BaSr3Pt2I2 (Pm)

This crystal was modelled from Sr2PtI (P21/m; itself a constructed crystal) by replacing 25% of the Sr by Ba in an ordered pattern.

Structure relaxed by PBEsol in our DFT code. Relaxed separately: the hybrid HSE06 (our DFT code) and the machine-learned potential PET-MAD-S 1.6.

Computing times, on virtual CPUs of a shared AMD EPYC server
Method | k-points | One run
PBEsol (our DFT code) | 6×8×4 | 2 min on 1 CPU
OFR2 (VASP) | 6×8×4 | not given
r2SCAN (our DFT code) | 6×8×4 | 2.3 min on 1 CPU
HSE06 (our DFT code) | 5×7×3 | 99 s on 4 CPUs
PET-MAD-S 1.6 | n/a | under 1 s on 1 CPU
One run is the wall time to compute the 8-atom cell from scratch, at fixed geometry with those k-points, plus any analysis of its bands, orbitals and charges, which differs between methods.

The formation energy's elemental references include the I2 molecule. HSE06 tends to make a metal's bands too wide and its moments too large, so a GGA is often nearer to measurement. The density of states is a broadened average over interpolated bands, and can be 20% or more from the value at the Fermi level itself.

The crystal is monoclinic (Pm). Its primitive cell in POSCAR format:
BaSr3Pt2I2
1.0
6.2693 0 -0.0371
0 4.5653 0
-1.6181 0 9.0197
Ba Sr I Pt
1 3 2 2
Direct
0.1737 0.75 0.1401
0.8207 0.25 0.8593
0.3091 0.75 0.7363
0.6915 0.25 0.2613
0.7662 0.75 0.5646
0.2374 0.25 0.4441
0.6482 0.75 0.035
0.3532 0.25 0.9593

Formation energy (eV/atom): PBEsol gives −1.155, HSE06 gives −1.212, PET-MAD-S 1.6 gives −1.327
Volume per atom (Å³): PBEsol gives 32.24, HSE06 gives 34.21, PET-MAD-S 1.6 gives 33.48
Bulk modulus (GPa): PBEsol gives 32, PET-MAD-S 1.6 gives 31
Density of states within 0.4 eV of E_F (states/eV per atom): PBEsol gives 0.43, HSE06 gives 0.35
Shear modulus (GPa): PBEsol gives 16, PET-MAD-S 1.6 gives 15
Debye temperature from elasticity (K): PBEsol gives 159, PET-MAD-S 1.6 gives 154

It has no band gap in PBEsol. It has none in HSE06 either.

At 0 K, PBEsol finds no imaginary vibration at the zone centre. Its PBEsol energy of mixing from Sr2PtI and Ba2PtI in the P21/m structure is +13 meV/atom.